Relaxed structures: I4/mmm Ca4P2O(001) on I4/mmm Sr4P2O(001)

5 cells of Ca4P2O(001) on 4 of Sr4P2O(001), with [120] along [010]; the film is strained by −4.3% and −4.3% in the plane and +2.3% along its normal. The learned potential PET-MAD placed the film on the substrate, for up to three pairs of terminations. DFT then relaxed up to 6 Å on each side of the interface, with the rest of the substrate held and the rest of the film rigid, and the same atoms of each slab alone.

The interface (60 Ca, 27 O, 54 P and 48 Sr atoms), relaxed in r2SCAN+rVV10:
189
Lattice="9.592 0 0 0 9.592 0 0 0 60.48" pbc="T T F"
Sr 0.003 0.01 7.911
Sr 4.799 0.01 7.911
Sr 0.003 4.805 7.911
Sr 4.799 4.805 7.911
P 2.391 2.393 8.477
P 7.187 2.393 8.477
P 2.391 7.189 8.477
P 7.187 7.189 8.477
O -0.001 4.795 10.503
O 4.795 4.795 10.503
O -0.001 9.591 10.503
O 4.795 9.591 10.503
Sr 2.397 0 10.62
Sr 7.193 0 10.62
Sr 4.793 2.398 10.623
Sr 9.589 2.398 10.623
Sr 2.397 4.796 10.62
Sr 7.193 4.796 10.62
Sr 4.793 7.194 10.623
Sr 9.589 7.194 10.623
P 2.398 2.398 12.831
P 7.194 2.398 12.831
P 2.398 7.194 12.831
P 7.194 7.194 12.831
Sr 0 0 13.467
Sr 4.796 0 13.467
Sr 0 4.796 13.467
Sr 4.796 4.796 13.467
Sr 2.398 2.398 15.859
Sr 7.194 2.398 15.859
Sr 2.398 7.194 15.859
Sr 7.194 7.194 15.859
P 0 0 16.495
P 4.796 0 16.495
P 0 4.796 16.495
P 4.796 4.796 16.495
Sr 2.398 0 18.65
Sr 7.194 0 18.65
Sr 0 2.398 18.65
O 2.398 2.398 18.65
Sr 4.796 2.398 18.65
O 7.194 2.398 18.65
Sr 2.398 4.796 18.65
Sr 7.194 4.796 18.65
Sr 0 7.194 18.65
O 2.398 7.194 18.65
Sr 4.796 7.194 18.65
O 7.194 7.194 18.65
P 0 0 20.805
P 4.796 0 20.805
P 0 4.796 20.805
P 4.796 4.796 20.805
Sr 2.398 2.398 21.441
Sr 7.194 2.398 21.441
Sr 2.398 7.194 21.441
Sr 7.194 7.194 21.441
Sr 0 0 23.833
Sr 4.796 0 23.833
Sr 0 4.796 23.833
Sr 4.796 4.796 23.833
P 2.398 2.398 24.469
P 7.194 2.398 24.469
P 2.398 7.194 24.469
P 7.194 7.194 24.469
O 9.558 0.089 26.389
O 4.788 4.738 26.414
Sr 4.986 7.134 26.424
Sr 4.554 2.368 26.619
Sr 0.186 2.485 26.551
Sr 7.19 4.629 26.55
O 0.008 4.894 26.552
Sr 2.342 9.433 26.565
Sr 9.327 7.294 26.681
Sr 2.411 5.097 26.799
Sr 7.204 0.241 26.867
O 4.768 9.506 26.889
P 6.892 6.851 28.821
P 7.586 2.494 28.904
P 2.503 2.82 28.882
P 1.884 7.501 28.895
Sr 9.45 5.006 29.351
Sr 4.604 8.751 29.398
Sr 5.198 4.264 29.546
Sr 0.485 0.781 29.695
Ca 6.693 6.678 31.73
Ca 1.143 7.83 31.698
Ca 8.027 2.51 31.919
Ca 2.511 4.119 31.939
Ca 4.5 0.788 32.272
P 1.606 1.398 32.519
P 5.43 3.524 32.519
P 9.338 5.358 32.461
P 3.787 7.385 32.459
P 7.363 9.304 32.507
O 2.602 4.415 34.379
Ca 4.537 5.446 34.449
Ca 9.309 0.543 34.473
O 4.513 0.626 34.571
O 8.349 2.507 34.607
Ca 0.68 3.42 34.603
Ca 7.393 4.447 34.619
Ca 8.376 7.311 34.611
Ca 1.652 6.32 34.694
Ca 5.517 8.274 34.663
Ca 2.593 9.203 34.661
Ca 6.464 1.542 34.774
Ca 3.567 2.549 34.792
O 6.461 6.355 34.887
O 0.696 8.236 34.895
P 1.653 1.549 36.746
P 5.49 3.468 36.746
P 9.327 5.386 36.746
P 3.572 7.305 36.746
P 7.409 9.223 36.746
Ca 4.531 0.589 37.31
Ca 8.367 2.507 37.31
Ca 2.612 4.426 37.31
Ca 6.449 6.344 37.31
Ca 0.694 8.262 37.31
Ca 1.653 1.549 39.64
Ca 5.489 3.467 39.64
Ca 9.326 5.386 39.64
Ca 3.571 7.304 39.64
Ca 7.408 9.223 39.64
P 4.53 0.591 40.206
P 8.367 2.51 40.206
P 2.612 4.428 40.206
P 6.449 6.346 40.206
P 0.694 8.265 40.206
Ca 9.327 0.591 42.313
Ca 6.448 1.55 42.313
O 1.653 1.55 42.312
Ca 3.571 2.509 42.313
Ca 0.693 3.468 42.313
O 5.49 3.469 42.312
Ca 7.408 4.427 42.313
Ca 4.53 5.386 42.313
O 9.327 5.387 42.312
Ca 1.653 6.346 42.313
O 3.571 7.305 42.312
Ca 8.367 7.305 42.313
Ca 5.49 8.264 42.313
Ca 2.611 9.223 42.313
O 7.408 9.224 42.312
P 4.531 0.59 44.42
P 8.368 2.509 44.42
P 2.613 4.427 44.42
P 6.449 6.345 44.42
P 0.694 8.264 44.42
Ca 1.653 1.548 44.984
Ca 5.49 3.466 44.984
Ca 9.326 5.385 44.984
Ca 3.571 7.303 44.984
Ca 7.408 9.222 44.984
Ca 4.53 0.59 47.315
Ca 8.367 2.508 47.315
Ca 2.612 4.427 47.315
Ca 6.449 6.345 47.315
Ca 0.693 8.263 47.315
P 1.653 1.55 47.881
P 5.49 3.469 47.881
P 9.326 5.387 47.881
P 3.571 7.305 47.881
P 7.408 9.224 47.881
Ca 9.325 0.589 49.997
Ca 6.447 1.546 50.001
Ca 3.569 2.507 49.997
Ca 0.691 3.465 50.001
Ca 7.406 4.425 49.997
Ca 4.528 5.383 50.001
Ca 1.651 6.344 49.997
Ca 8.365 7.302 50.001
Ca 5.488 8.262 49.997
Ca 2.61 9.22 50.001
O 4.528 0.588 50.052
O 8.365 2.507 50.052
O 2.61 4.425 50.052
O 6.447 6.343 50.052
O 0.691 8.262 50.052
P 1.651 1.546 52.12
P 5.488 3.465 52.12
P 9.325 5.383 52.12
P 3.569 7.302 52.12
P 7.406 9.22 52.12
Ca 4.527 0.592 52.591
Ca 8.364 2.51 52.591
Ca 2.609 4.429 52.591
Ca 6.446 6.347 52.591
Ca 0.691 8.265 52.591

The strained slab of I4/mmm Ca4P2O(001) alone (60 Ca, 15 O and 30 P atoms), relaxed in r2SCAN+rVV10:
105
Lattice="9.592 0 0 0 9.592 0 0 0 33.6" pbc="T T F"
Ca 4.529 0.596 6.548
Ca 8.367 2.514 6.545
Ca 2.612 4.431 6.547
Ca 6.448 6.351 6.546
Ca 0.693 8.269 6.545
P 1.651 1.555 7.011
P 5.491 3.474 7.011
P 9.325 5.392 7.011
P 3.57 7.31 7.011
P 7.409 9.229 7.011
O 4.53 0.596 9.021
O 8.367 2.515 9.037
O 2.612 4.433 9.024
O 6.448 6.352 9.032
O 0.693 8.269 9.034
Ca 9.326 0.596 9.114
Ca 6.449 1.555 9.113
Ca 3.571 2.515 9.115
Ca 0.693 3.474 9.114
Ca 7.406 4.432 9.114
Ca 4.529 5.393 9.114
Ca 1.652 6.351 9.113
Ca 8.368 7.309 9.114
Ca 5.49 8.27 9.115
Ca 2.612 9.229 9.114
P 1.653 1.556 11.238
P 5.49 3.475 11.238
P 9.327 5.393 11.238
P 3.572 7.311 11.238
P 7.408 9.23 11.238
Ca 4.53 0.596 11.802
Ca 8.367 2.514 11.802
Ca 2.612 4.433 11.802
Ca 6.449 6.351 11.802
Ca 0.693 8.269 11.802
Ca 1.652 1.556 14.132
Ca 5.489 3.474 14.132
Ca 9.326 5.393 14.132
Ca 3.571 7.311 14.132
Ca 7.408 9.229 14.132
P 4.53 0.598 14.698
P 8.367 2.517 14.698
P 2.612 4.435 14.698
P 6.449 6.353 14.698
P 0.693 8.272 14.698
Ca 9.326 0.597 16.805
O 1.653 1.557 16.804
Ca 6.448 1.557 16.805
Ca 3.571 2.516 16.805
Ca 0.693 3.475 16.805
O 5.49 3.475 16.804
Ca 7.408 4.434 16.805
Ca 4.53 5.393 16.805
O 9.326 5.394 16.804
Ca 1.653 6.353 16.805
O 3.571 7.312 16.804
Ca 8.366 7.312 16.805
Ca 5.49 8.271 16.805
Ca 2.611 9.23 16.805
O 7.408 9.231 16.804
P 4.531 0.597 18.912
P 8.368 2.515 18.912
P 2.612 4.434 18.912
P 6.449 6.352 18.912
P 0.694 8.271 18.912
Ca 1.653 1.555 19.476
Ca 5.489 3.473 19.476
Ca 9.326 5.392 19.476
Ca 3.571 7.31 19.476
Ca 7.408 9.229 19.476
Ca 4.53 0.597 21.807
Ca 8.367 2.515 21.807
Ca 2.612 4.433 21.807
Ca 6.448 6.352 21.807
Ca 0.693 8.27 21.807
P 1.653 1.557 22.372
P 5.489 3.476 22.372
P 9.326 5.394 22.372
P 3.571 7.312 22.372
P 7.408 9.231 22.372
O 4.528 0.595 24.544
Ca 9.324 0.596 24.489
Ca 6.446 1.553 24.493
Ca 3.569 2.514 24.489
O 8.365 2.514 24.544
Ca 0.691 3.472 24.493
O 2.609 4.432 24.544
Ca 7.406 4.432 24.489
Ca 4.528 5.39 24.493
Ca 1.651 6.351 24.489
O 6.446 6.35 24.544
Ca 8.365 7.308 24.493
O 0.691 8.269 24.544
Ca 5.487 8.269 24.489
Ca 2.609 9.227 24.493
P 1.651 1.553 26.611
P 5.487 3.472 26.611
P 9.324 5.39 26.611
P 3.569 7.308 26.611
P 7.406 9.227 26.611
Ca 4.527 0.599 27.083
Ca 8.364 2.517 27.083
Ca 2.609 4.436 27.083
Ca 6.446 6.354 27.083
Ca 0.69 8.272 27.083
